Relaxed structures from a DFT study of these cases:
- the reaction C3H9Si* + H2 → C3H10Si + H* at a full inhibitor layer of (dimethylamino)trimethylsilane (bound by SiMe3(NMe2) + H* → SiC3H9* + C2H7N; 3.0 per nm²) on hydroxylated monoclinic ZrO2(-111), with 4.5 bridging OH per nm²
- the reaction C3H9OSi* + H2 → C3H10OSi + H* at a full inhibitor layer of (dimethylamino)trimethylsilane (bound by SiMe3(NMe2) + H* → SiC3H9* + C2H7N; 3.0 per nm²) on hydroxylated monoclinic ZrO2(-111), with 4.5 bridging OH per nm²
- H2 adsorbed on a full inhibitor layer of (dimethylamino)trimethylsilane (bound by SiMe3(NMe2) + H* → SiC3H9* + C2H7N; 3.0 per nm²) on hydroxylated monoclinic ZrO2(-111), with 4.5 bridging OH per nm²

They can include metastable forms and reference structures, such as a clean host or a free molecule. Learned potentials proposed many of the starting structures, and made any amorphous part.

A slab (C12H46O78Si4Zr36), relaxed in r2SCAN+rVV10 with the first 45 atoms held:
176
Lattice="11.9703 0 0 -4.9808 11.1149 0 0 0 30" pbc="T T F"
H 0.136 2.003 6.001
H 6.455 5.707 6.001
H 0.808 9.414 6
H 7.439 2.711 6.131
H 1.79 6.416 6.131
H -3.862 10.115 6.135
O -0.314 2.757 6.399
O 6.005 6.461 6.4
O 0.357 10.167 6.4
O 7.946 3.331 6.665
O 2.297 7.037 6.664
O -3.355 10.739 6.665
O 10.665 0.424 7.316
O 5.014 4.129 7.315
O -0.636 7.834 7.316
O 4.149 0.677 7.63
O 8.146 0.699 7.563
Zr 9.684 2.355 7.648
O -1.501 4.382 7.631
O 2.496 4.404 7.561
Zr 4.033 6.059 7.648
O -3.155 8.109 7.562
O 4.819 8.087 7.63
Zr -1.617 9.764 7.648
Zr 3.741 2.632 8.046
Zr -1.91 6.337 8.046
Zr 4.411 10.042 8.046
Zr 6.226 0.108 8.101
Zr 0.575 3.813 8.1
Zr 6.894 7.518 8.101
O 1.751 2.014 8.175
O 8.07 5.719 8.178
O 2.42 9.424 8.178
Zr 0.501 0.4 8.405
Zr 6.821 4.106 8.405
Zr 1.17 7.811 8.405
O 5.89 2.14 8.743
O 0.24 5.845 8.743
O 6.559 9.55 8.743
O -0.659 2.231 9.026
O 5.661 5.936 9.027
O 0.01 9.641 9.027
O 8.57 3.07 9.241
O 2.919 6.775 9.241
O -2.731 10.48 9.241
O 3.792 3.032 9.985
O -1.861 6.714 9.992
O 4.479 10.438 9.984
O 6.681 0.18 10.305
O 1.025 3.89 10.304
O 7.354 7.599 10.316
O 0.25 0.314 10.545
O 6.57 4.029 10.535
O 0.91 7.727 10.541
Zr 5.552 2.039 10.85
Zr -0.098 5.734 10.857
Zr 6.224 9.439 10.858
O 4.251 0.476 11.028
O -1.407 4.165 11.049
O 4.911 7.874 11.017
Zr -0.254 2.322 11.145
Zr 6.048 6.039 11.131
Zr 0.395 9.74 11.153
Zr 8.62 3.538 11.273
Zr 2.959 7.251 11.272
Zr -2.677 10.975 11.259
O 4.103 5.456 11.437
O -1.564 9.142 11.409
O 9.765 1.722 11.452
Zr 8.426 0.156 11.57
Zr 2.765 3.881 11.598
Zr -2.867 7.568 11.597
O 1.819 1.883 11.891
O 8.103 5.56 11.909
O 2.459 9.278 11.889
O 7.302 1.986 12.064
O 1.643 5.697 12.075
O -3.993 9.399 12.106
O 4.568 2.997 12.428
O -1.115 6.626 12.462
O 5.175 10.258 12.452
O -0.139 2.883 13.132
O 6.162 6.608 13.155
O 0.429 10.187 13.165
O -2.282 11.082 13.396
O 8.931 3.626 13.467
O 3.293 7.343 13.468
O 8.131 0.057 13.685
O 2.477 3.789 13.724
O -3.185 7.48 13.722
O 0.188 0.234 13.998
Zr 2.189 9.188 14.033
Zr 1.568 1.742 14.078
Zr 7.863 5.471 14.06
O 0.898 7.63 14.314
Zr -3.561 9.541 14.307
Zr 7.703 2.01 14.375
Zr 4.583 3.329 14.382
Zr 2.08 5.8 14.421
Zr -1.094 7.012 14.424
Zr 5.248 10.741 14.389
O 5.703 1.474 14.468
O 6.619 3.87 14.464
Zr -1.226 3.588 14.617
O 0.097 5.206 14.662
Zr 5.09 7.306 14.664
Zr -0.624 11.008 14.714
O 6.506 8.99 14.829
O 9.842 1.655 14.879
O 4.189 5.382 14.886
O -1.519 9.005 14.925
O 3.36 1.829 15.143
O -2.361 5.411 15.139
O 4 9.128 15.092
O 0.423 2.622 15.701
O 6.737 6.288 15.737
O 1.16 10.151 15.689
O -3.065 10.87 15.904
H 1.665 10.884 16.093
H 0.942 3.124 16.337
O 7.615 1.519 16.368
O 2.117 6.189 16.406
H -0.613 7.865 16.799
H 10.716 0.238 16.972
H 6.12 3.356 17.049
H 4.536 4.214 17.045
H -1.002 6.104 16.967
H 9.212 3.864 17.174
H 4.359 10.22 17.194
H 10.672 2.838 17.292
Si 6.361 5.861 17.296
H 4.161 7.055 17.264
H 4.555 0.752 17.42
C -0.494 6.963 17.416
C 5.543 4.182 17.474
Si -2.771 10.937 17.514
C 9.824 0.009 17.573
Si 8.641 1.473 17.64
H -0.377 10.093 17.57
C 9.684 3.04 17.719
H 5.483 8.165 17.717
H 2.122 8.973 17.696
H 8.785 5.996 17.819
Si 1.321 6.637 17.758
C 5.108 7.143 17.813
H -3.104 8.516 17.788
C -0.925 10.992 17.86
H 2.065 2.239 18.01
H 0.454 1.504 18.128
H 7.386 9.395 18.173
C 1.514 1.351 18.333
H -1.026 7.182 18.346
C -3.497 9.405 18.288
C 7.865 5.93 18.402
H 5.418 3.964 18.54
C 1.965 8.237 18.489
H 5.216 10.888 18.575
H 9.85 3.399 18.738
H 0.901 4.361 18.675
H 4.838 6.996 18.863
H -0.791 11.106 18.94
H 7.932 5.042 19.034
C 1.442 5.251 19.009
H 2.893 8.132 19.049
H 7.824 6.805 19.051
H 7.043 0.359 19.157
C 7.617 1.29 19.193
H 2.483 4.96 19.174
H 1.21 8.645 19.168
H 6.905 2.111 19.302
H 1.642 1.273 19.417
H -3.269 9.318 19.354
H 1.02 5.545 19.974
H 8.243 1.262 20.088
H -1.243 9.991 21.528
H -1.669 10.593 21.607

A slab (C12H46O78Si4Zr36), relaxed in r2SCAN+rVV10 with the first 45 atoms held:
176
Lattice="11.9703 0 0 -4.9808 11.1149 0 0 0 30" pbc="T T F"
H 0.136 2.003 6.001
H 6.455 5.707 6.001
H 0.808 9.414 6
H 7.439 2.711 6.131
H 1.79 6.416 6.131
H -3.862 10.115 6.135
O -0.314 2.757 6.399
O 6.005 6.461 6.4
O 0.357 10.167 6.4
O 7.946 3.331 6.665
O 2.297 7.037 6.664
O -3.355 10.739 6.665
O 10.665 0.424 7.316
O 5.014 4.129 7.315
O -0.636 7.834 7.316
O 4.149 0.677 7.63
O 8.146 0.699 7.563
Zr 9.684 2.355 7.648
O -1.501 4.382 7.631
O 2.496 4.404 7.561
Zr 4.033 6.059 7.648
O -3.155 8.109 7.562
O 4.819 8.087 7.63
Zr -1.617 9.764 7.648
Zr 3.741 2.632 8.046
Zr -1.91 6.337 8.046
Zr 4.411 10.042 8.046
Zr 6.226 0.108 8.101
Zr 0.575 3.813 8.1
Zr 6.894 7.518 8.101
O 1.751 2.014 8.175
O 8.07 5.719 8.178
O 2.42 9.424 8.178
Zr 0.501 0.4 8.405
Zr 6.821 4.106 8.405
Zr 1.17 7.811 8.405
O 5.89 2.14 8.743
O 0.24 5.845 8.743
O 6.559 9.55 8.743
O -0.659 2.231 9.026
O 5.661 5.936 9.027
O 0.01 9.641 9.027
O 8.57 3.07 9.241
O 2.919 6.775 9.241
O -2.731 10.48 9.241
O 3.792 3.026 9.982
O -1.866 6.709 9.991
O 4.475 10.423 9.993
O 6.681 0.175 10.311
O 1.023 3.888 10.3
O 7.355 7.602 10.321
O 0.25 0.31 10.545
O 6.568 4.025 10.535
O 0.912 7.731 10.541
Zr 5.553 2.035 10.851
Zr -0.099 5.734 10.851
Zr 6.226 9.439 10.862
O 4.251 0.473 11.044
O 4.916 7.879 11.038
Zr -0.258 2.322 11.135
O -1.405 4.163 11.062
Zr 6.05 6.036 11.132
Zr 0.394 9.74 11.17
Zr 8.617 3.532 11.274
Zr 2.958 7.255 11.276
Zr -2.675 10.965 11.259
O 9.758 1.717 11.431
O 4.103 5.459 11.427
O -1.57 9.14 11.4
Zr 8.427 0.153 11.581
Zr 2.77 3.889 11.583
Zr -2.87 7.565 11.602
O 1.814 1.878 11.883
O 8.104 5.55 11.908
O 2.461 9.275 11.903
O 7.3 1.977 12.065
O 1.644 5.702 12.061
O -3.994 9.402 12.128
O 4.569 3.003 12.417
O -1.111 6.633 12.444
O 5.216 10.299 12.469
O -0.17 2.811 13.137
O 6.152 6.577 13.157
O 0.421 10.157 13.185
O -2.306 11.076 13.411
O 8.92 3.601 13.467
O 3.288 7.343 13.474
O 8.123 0.043 13.695
O 2.47 3.794 13.696
O -3.204 7.446 13.72
Zr 2.166 9.179 14.049
Zr 1.563 1.762 14.052
Zr 7.854 5.451 14.061
O 0.237 0.207 14.22
Zr -3.525 9.511 14.329
Zr 7.682 1.993 14.379
Zr 4.575 3.326 14.373
Zr 2.078 5.783 14.423
Zr -1.092 6.965 14.409
O 0.912 7.599 14.363
Zr 5.25 10.719 14.417
O 5.679 1.459 14.458
O 6.607 3.855 14.46
Zr -1.241 3.557 14.628
O 0.089 5.162 14.599
Zr 5.092 7.298 14.665
O -1.479 8.937 14.819
O 6.513 8.95 14.816
Zr -0.661 11.004 14.758
O 9.829 1.631 14.899
O 4.182 5.375 14.88
O 3.328 1.848 15.122
O -2.368 5.377 15.137
O 3.997 9.124 15.108
O 0.443 2.642 15.709
O 6.726 6.268 15.747
O 1.112 10.139 15.734
O -2.71 10.713 15.994
H 1.639 10.863 16.123
H 0.976 3.207 16.279
O 7.584 1.547 16.38
O 2.064 6.035 16.425
H -0.663 7.706 16.807
H 10.624 0.238 17.009
H 6.086 3.328 17
H 4.491 4.169 16.999
H -1.058 5.946 16.956
H 9.248 3.881 17.15
H 5.267 1.129 17.228
H 4.541 1.297 17.191
H 4.094 6.976 17.224
H 10.671 2.804 17.291
Si 6.31 5.82 17.291
H 4.262 10.237 17.266
C 5.497 4.14 17.432
C -0.553 6.797 17.416
H 6.898 9.493 17.449
C 9.741 0.026 17.627
H 8.211 8.334 17.61
Si -2.874 10.623 17.63
Si 8.598 1.515 17.664
C 9.689 3.05 17.71
H 2.033 8.817 17.748
Si 1.259 6.471 17.777
C 5.017 7.058 17.813
H 5.358 8.094 17.812
H -0.507 9.765 17.799
H 8.718 6.017 17.895
H 0.577 1.442 17.98
C -4.136 9.296 17.969
H 2.27 1.937 18.078
C 1.562 1.146 18.345
H -1.092 7.016 18.343
C 7.787 5.847 18.439
H 5.365 3.901 18.492
C 1.894 8.063 18.528
C -1.275 10.122 18.488
H 0.869 4.168 18.642
H 5.148 10.918 18.626
H 9.868 3.425 18.722
H 4.707 6.821 18.836
H 7.881 4.899 18.971
C 1.377 5.067 19.006
H 7.617 9.189 19.036
H 2.83 7.958 19.074
H -0.843 10.947 19.058
H 6.987 0.465 19.219
C 7.566 1.394 19.217
H 2.42 4.799 19.193
H 7.69 6.639 19.183
H 1.142 8.451 19.222
H -1.48 9.31 19.191
H 6.86 2.223 19.302
H 1.525 1.093 19.437
H 0.923 5.331 19.965
H 8.193 1.393 20.113

A slab (C12H44O78Si4Zr36), relaxed in r2SCAN+rVV10 with the first 45 atoms held:
174
Lattice="11.9703 0 0 -4.9808 11.1149 0 0 0 30" pbc="T T F"
H 0.136 2.003 6.001
H 6.455 5.707 6.001
H 0.808 9.414 6
H 7.439 2.711 6.131
H 1.79 6.416 6.131
H -3.862 10.115 6.135
O -0.314 2.757 6.399
O 6.005 6.461 6.4
O 0.357 10.167 6.4
O 7.946 3.331 6.665
O 2.297 7.037 6.664
O -3.355 10.739 6.665
O 10.665 0.424 7.316
O 5.014 4.129 7.315
O -0.636 7.834 7.316
O 4.149 0.677 7.63
O 8.146 0.699 7.563
Zr 9.684 2.355 7.648
O -1.501 4.382 7.631
O 2.496 4.404 7.561
Zr 4.033 6.059 7.648
O -3.155 8.109 7.562
O 4.819 8.087 7.63
Zr -1.617 9.764 7.648
Zr 3.741 2.632 8.046
Zr -1.91 6.337 8.046
Zr 4.411 10.042 8.046
Zr 6.226 0.108 8.101
Zr 0.575 3.813 8.1
Zr 6.894 7.518 8.101
O 1.751 2.014 8.175
O 8.07 5.719 8.178
O 2.42 9.424 8.178
Zr 0.501 0.4 8.405
Zr 6.821 4.106 8.405
Zr 1.17 7.811 8.405
O 5.89 2.14 8.743
O 0.24 5.845 8.743
O 6.559 9.55 8.743
O -0.659 2.231 9.026
O 5.661 5.936 9.027
O 0.01 9.641 9.027
O 8.57 3.07 9.241
O 2.919 6.775 9.241
O -2.731 10.48 9.241
O 3.792 3.032 9.985
O -1.861 6.714 9.992
O 4.478 10.437 9.985
O 6.681 0.18 10.306
O 1.025 3.89 10.304
O 7.354 7.599 10.316
O 0.25 0.314 10.544
O 6.57 4.029 10.535
O 0.91 7.727 10.541
Zr 5.552 2.039 10.85
Zr -0.098 5.734 10.857
Zr 6.224 9.439 10.858
O 4.251 0.476 11.028
O -1.407 4.165 11.049
O 4.911 7.874 11.018
Zr -0.254 2.322 11.144
Zr 6.048 6.039 11.131
Zr 0.395 9.74 11.153
Zr 8.62 3.539 11.273
Zr 2.959 7.251 11.272
Zr -2.677 10.974 11.259
O 4.103 5.456 11.436
O -1.564 9.143 11.409
O 9.764 1.722 11.451
Zr 8.426 0.156 11.57
Zr 2.766 3.882 11.598
Zr -2.868 7.569 11.597
O 1.819 1.883 11.891
O 8.103 5.56 11.909
O 2.459 9.278 11.889
O 7.302 1.985 12.064
O 1.643 5.697 12.074
O -3.994 9.399 12.106
O 4.569 2.996 12.428
O -1.114 6.627 12.461
O 5.176 10.259 12.453
O -0.14 2.881 13.132
O 6.162 6.607 13.155
O 0.429 10.186 13.166
O -2.283 11.082 13.397
O 8.931 3.626 13.466
O 3.293 7.343 13.468
O 8.131 0.057 13.685
O 2.477 3.789 13.724
O -3.185 7.48 13.721
O 0.19 0.233 14.004
Zr 2.189 9.188 14.034
Zr 1.568 1.743 14.076
Zr 7.863 5.471 14.06
O 0.9 7.629 14.316
Zr -3.559 9.54 14.309
Zr 7.703 2.01 14.375
Zr 4.584 3.328 14.382
Zr 2.08 5.799 14.422
Zr -1.094 7.011 14.423
Zr 5.248 10.741 14.391
O 5.702 1.473 14.469
O 6.619 3.87 14.464
Zr -1.227 3.588 14.617
O 0.097 5.205 14.66
Zr 5.091 7.306 14.665
Zr -0.624 11.007 14.715
O 6.507 8.988 14.83
O 9.841 1.655 14.876
O 4.19 5.381 14.888
O -1.517 9.003 14.925
O 3.359 1.829 15.143
O -2.36 5.411 15.137
O 4 9.128 15.093
O 0.423 2.621 15.699
O 6.738 6.287 15.737
O 1.158 10.15 15.691
O -3.056 10.863 15.909
H 1.665 10.882 16.095
H 0.942 3.12 16.338
O 7.618 1.516 16.367
O 2.114 6.18 16.408
H -0.616 7.859 16.801
H 10.736 0.268 16.956
H 4.542 4.209 17.047
H -1.004 6.098 16.963
H 6.129 3.357 17.052
H 9.198 3.874 17.154
H 4.393 10.233 17.184
H 10.669 2.866 17.277
Si 6.361 5.863 17.296
H 4.156 7.05 17.262
H 4.561 0.751 17.432
C -0.498 6.955 17.415
C 5.549 4.182 17.477
Si -2.768 10.943 17.52
C 9.85 0.028 17.561
Si 8.652 1.48 17.633
H -0.377 10.093 17.582
C 9.679 3.058 17.703
H 5.476 8.166 17.706
H 2.138 8.958 17.695
H 8.784 6.008 17.826
Si 1.317 6.628 17.759
C 5.104 7.143 17.808
H -3.096 8.526 17.82
C -0.923 10.993 17.871
H 2.077 2.249 17.996
H 0.463 1.521 18.119
H 7.386 9.403 18.177
C 1.522 1.366 18.326
H -1.03 7.171 18.347
C -3.499 9.419 18.305
C 7.863 5.94 18.405
H 5.425 3.965 18.544
C 1.963 8.227 18.489
H 5.25 10.91 18.561
H 9.841 3.427 18.72
H 0.89 4.355 18.678
H 4.839 7 18.86
H 7.931 5.055 19.04
C 1.435 5.244 19.011
H -0.79 11.106 18.952
H 7.816 6.818 19.052
H 2.883 8.116 19.063
H 7.07 0.356 19.16
C 7.638 1.291 19.191
H 2.475 4.949 19.176
H 1.203 8.646 19.156
H 6.922 2.108 19.302
H 1.65 1.296 19.41
H -3.283 9.345 19.374
H 1.014 5.54 19.975
H 8.269 1.269 20.083

A slab (C9H36O77Si3Zr36), relaxed in r2SCAN+rVV10 with the first 45 atoms held:
161
Lattice="11.9703 0 0 -4.9808 11.1149 0 0 0 30" pbc="T T F"
H 0.136 2.003 6.001
H 6.455 5.707 6.001
H 0.808 9.414 6
H 7.439 2.711 6.131
H 1.79 6.416 6.131
H -3.862 10.115 6.135
O -0.314 2.757 6.399
O 6.005 6.461 6.4
O 0.357 10.167 6.4
O 7.946 3.331 6.665
O 2.297 7.037 6.664
O -3.355 10.739 6.665
O 10.665 0.424 7.316
O 5.014 4.129 7.315
O -0.636 7.834 7.316
O 4.149 0.677 7.63
O 8.146 0.699 7.563
Zr 9.684 2.355 7.648
O -1.501 4.382 7.631
O 2.496 4.404 7.561
Zr 4.033 6.059 7.648
O -3.155 8.109 7.562
O 4.819 8.087 7.63
Zr -1.617 9.764 7.648
Zr 3.741 2.632 8.046
Zr -1.91 6.337 8.046
Zr 4.411 10.042 8.046
Zr 6.226 0.108 8.101
Zr 0.575 3.813 8.1
Zr 6.894 7.518 8.101
O 1.751 2.014 8.175
O 8.07 5.719 8.178
O 2.42 9.424 8.178
Zr 0.501 0.4 8.405
Zr 6.821 4.106 8.405
Zr 1.17 7.811 8.405
O 5.89 2.14 8.743
O 0.24 5.845 8.743
O 6.559 9.55 8.743
O -0.659 2.231 9.026
O 5.661 5.936 9.027
O 0.01 9.641 9.027
O 8.57 3.07 9.241
O 2.919 6.775 9.241
O -2.731 10.48 9.241
O 3.801 3.049 9.985
O -1.851 6.738 9.985
O 4.479 10.442 9.981
O 6.682 0.191 10.307
O 1.034 3.891 10.312
O 7.353 7.606 10.308
O 0.246 0.318 10.545
O 6.566 4.031 10.538
O 0.911 7.731 10.539
Zr 5.545 2.041 10.847
Zr -0.093 5.741 10.854
Zr 6.225 9.436 10.851
O 4.239 0.47 10.972
O -1.401 4.17 11
O 4.906 7.867 10.99
Zr 6.052 6.039 11.147
Zr 0.388 9.749 11.146
Zr -0.265 2.331 11.167
Zr 8.625 3.573 11.25
Zr 2.966 7.253 11.268
Zr -2.682 10.988 11.263
O 9.759 1.726 11.456
O 4.119 5.439 11.484
O -1.548 9.154 11.452
Zr 8.425 0.157 11.562
Zr 2.763 3.864 11.602
Zr -2.874 7.571 11.59
O 1.792 1.892 11.905
O 8.113 5.594 11.888
O 2.447 9.282 11.881
O 7.312 1.999 12.065
O 1.654 5.703 12.074
O -3.992 9.403 12.094
O 4.502 2.857 12.446
O -1.125 6.611 12.448
O 5.151 10.23 12.441
O 6.2 6.71 13.144
O -0.178 2.898 13.174
O 0.487 10.357 13.159
O 9.033 3.686 13.376
O -2.279 11.099 13.393
O 3.331 7.38 13.462
O 8.131 0.081 13.682
O 2.476 3.8 13.734
O -3.164 7.508 13.721
O 0.175 0.244 13.928
O 6.537 3.95 13.952
Zr 2.233 9.211 14.023
Zr 1.553 1.752 14.096
Zr 7.894 5.471 14.068
Zr 7.748 2.137 14.246
O 0.9 7.667 14.176
Zr -3.562 9.565 14.287
Zr 4.602 3.378 14.373
Zr 2.078 5.822 14.381
Zr -1.074 7.052 14.397
Zr 5.247 10.757 14.365
Zr -1.272 3.616 14.678
O 0.119 5.237 14.692
Zr 5.112 7.323 14.655
Zr -0.593 11.033 14.703
O 5.884 1.595 14.865
O 9.774 1.61 14.928
O 4.203 5.386 14.857
O 6.517 9.01 14.86
O -1.511 9.08 14.921
O 3.404 1.805 15.079
O -2.299 5.488 15.121
O 4.008 9.165 15.127
O 0.379 2.616 15.718
H 8.227 3.395 15.717
O 6.723 6.214 15.719
O 1.109 10.029 15.7
O -3.158 10.936 15.884
O 2.209 6.382 16.322
H 1.602 10.57 16.325
H 0.845 2.954 16.486
H 5.991 3.277 16.734
H -0.486 8.031 16.74
H -0.889 6.289 17.01
H 4.467 4.196 17.064
C 5.517 4.054 17.344
Si 6.446 5.685 17.27
H 4.404 0.848 17.396
C -0.361 7.165 17.402
H 4.343 6.949 17.464
H -0.463 10.183 17.532
Si -2.867 10.932 17.492
H -3.122 8.488 17.6
H 2.769 8.937 17.625
H 8.647 4.715 17.745
Si 1.461 6.831 17.697
C -1.026 11.066 17.843
H 5.707 7.988 17.923
C 5.306 6.975 17.99
H 0.256 1.37 18.111
H 7.376 9.293 18.141
H 1.833 2.19 18.165
C 8.044 5.503 18.202
H 8.629 6.422 18.205
C -3.504 9.324 18.191
H -0.865 7.435 18.335
C 1.308 1.253 18.378
H 5.524 3.669 18.369
C 2.222 8.398 18.403
H 1.052 4.555 18.613
H 1.447 9.063 18.795
H 4.106 0.053 18.923
C 1.604 5.44 18.942
H 5.077 6.777 19.041
H 2.648 5.147 19.085
H 7.846 5.222 19.24
H 2.922 8.189 19.213
H -3.21 9.162 19.231
H 1.368 1.102 19.46
H 1.201 5.729 19.917

A slab (C12H46O78Si4Zr36), relaxed in r2SCAN+rVV10 with the first 45 atoms held:
176
Lattice="11.9703 0 0 -4.9808 11.1149 0 0 0 30" pbc="T T F"
H 0.136 2.003 6.001
H 6.455 5.707 6.001
H 0.808 9.414 6
H 7.439 2.711 6.131
H 1.79 6.416 6.131
H -3.862 10.115 6.135
O -0.314 2.757 6.399
O 6.005 6.461 6.4
O 0.357 10.167 6.4
O 7.946 3.331 6.665
O 2.297 7.037 6.664
O -3.355 10.739 6.665
O 10.665 0.424 7.316
O 5.014 4.129 7.315
O -0.636 7.834 7.316
O 4.149 0.677 7.63
O 8.146 0.699 7.563
Zr 9.684 2.355 7.648
O -1.501 4.382 7.631
O 2.496 4.404 7.561
Zr 4.033 6.059 7.648
O -3.155 8.109 7.562
O 4.819 8.087 7.63
Zr -1.617 9.764 7.648
Zr 3.741 2.632 8.046
Zr -1.91 6.337 8.046
Zr 4.411 10.042 8.046
Zr 6.226 0.108 8.101
Zr 0.575 3.813 8.1
Zr 6.894 7.518 8.101
O 1.751 2.014 8.175
O 8.07 5.719 8.178
O 2.42 9.424 8.178
Zr 0.501 0.4 8.405
Zr 6.821 4.106 8.405
Zr 1.17 7.811 8.405
O 5.89 2.14 8.743
O 0.24 5.845 8.743
O 6.559 9.55 8.743
O -0.659 2.231 9.026
O 5.661 5.936 9.027
O 0.01 9.641 9.027
O 8.57 3.07 9.241
O 2.919 6.775 9.241
O -2.731 10.48 9.241
O 3.792 3.032 9.985
O -1.861 6.714 9.992
O 4.478 10.437 9.985
O 6.681 0.18 10.306
O 1.025 3.89 10.304
O 7.354 7.599 10.317
O 0.25 0.314 10.544
O 6.57 4.029 10.535
O 0.91 7.727 10.541
Zr 5.552 2.039 10.85
Zr -0.099 5.734 10.857
Zr 6.224 9.439 10.858
O 4.251 0.476 11.028
O -1.407 4.165 11.049
O 4.911 7.874 11.018
Zr -0.254 2.322 11.144
Zr 6.048 6.039 11.131
Zr 0.395 9.74 11.154
Zr 8.619 3.538 11.273
Zr 2.959 7.251 11.273
Zr -2.677 10.974 11.258
O 4.103 5.456 11.436
O -1.565 9.142 11.409
O 9.764 1.721 11.45
Zr 8.426 0.156 11.571
Zr 2.766 3.882 11.597
Zr -2.868 7.568 11.598
O 1.819 1.883 11.89
O 8.103 5.56 11.909
O 2.459 9.278 11.89
O 7.302 1.985 12.064
O 1.643 5.697 12.073
O -3.993 9.399 12.107
O 4.568 2.996 12.428
O -1.114 6.626 12.46
O 5.178 10.261 12.453
O -0.14 2.88 13.132
O 6.161 6.607 13.155
O 0.429 10.187 13.166
O -2.283 11.082 13.397
O 8.93 3.625 13.467
O 3.293 7.343 13.468
O 8.131 0.057 13.686
O 2.477 3.789 13.723
O -3.186 7.478 13.722
O 0.192 0.232 14.011
Zr 2.188 9.188 14.034
Zr 1.569 1.745 14.075
Zr 7.863 5.47 14.06
O 0.899 7.628 14.313
Zr -3.559 9.54 14.31
Zr 7.702 2.009 14.376
Zr 4.584 3.328 14.382
Zr 2.08 5.799 14.422
Zr -1.094 7.01 14.423
Zr 5.248 10.74 14.392
O 5.701 1.473 14.47
O 6.619 3.869 14.463
Zr -1.227 3.587 14.617
O 0.098 5.203 14.658
Zr 5.091 7.306 14.665
Zr -0.627 11.007 14.716
O 6.507 8.988 14.831
O 9.841 1.654 14.88
O 4.19 5.38 14.886
O -1.515 9.001 14.917
O 3.358 1.83 15.143
O -2.361 5.408 15.138
O 4 9.127 15.093
O 0.424 2.621 15.699
O 6.737 6.286 15.738
O 1.155 10.149 15.692
O -3.042 10.856 15.912
H 1.661 10.881 16.097
H 0.944 3.121 16.336
O 7.617 1.521 16.369
O 2.116 6.184 16.406
H -0.602 7.87 16.779
H 10.722 0.249 16.969
H 4.537 4.212 17.047
H -1.005 6.112 16.952
H 6.123 3.356 17.051
H 9.211 3.871 17.174
H 4.37 10.225 17.192
H 10.672 2.847 17.287
Si 6.36 5.862 17.297
H 4.159 7.053 17.262
C -0.495 6.97 17.4
H 4.565 0.735 17.454
C 5.545 4.182 17.477
Si -2.767 10.936 17.525
C 9.832 0.016 17.571
Si 8.645 1.477 17.64
H -0.382 10.076 17.597
C 9.685 3.046 17.716
H 5.48 8.166 17.713
H 2.138 8.964 17.697
H 8.784 6.013 17.826
Si 1.316 6.634 17.755
C 5.106 7.144 17.811
H -3.099 8.521 17.841
C -0.925 10.978 17.888
H 2.078 2.245 17.986
H 0.465 1.517 18.117
H 7.374 9.401 18.151
C 1.524 1.364 18.323
H -1.03 7.197 18.326
C -3.514 9.418 18.306
C 7.863 5.933 18.406
H 5.42 3.964 18.543
C 1.965 8.23 18.489
H 5.226 10.895 18.572
H 9.854 3.404 18.735
H 0.888 4.358 18.67
H 4.837 6.998 18.862
H 7.936 5.041 19.03
C 1.425 5.25 19.008
H -0.797 11.086 18.97
H 7.812 6.803 19.063
H 2.884 8.118 19.062
H 7.051 0.362 19.159
C 7.625 1.292 19.194
H 2.465 4.961 19.185
H 1.204 8.648 19.157
H 6.913 2.113 19.305
H 1.654 1.301 19.408
H -3.325 9.356 19.381
H 0.991 5.545 19.967
H 8.253 1.264 20.088
H -1.507 7.623 20.935
H -0.882 8.023 20.941
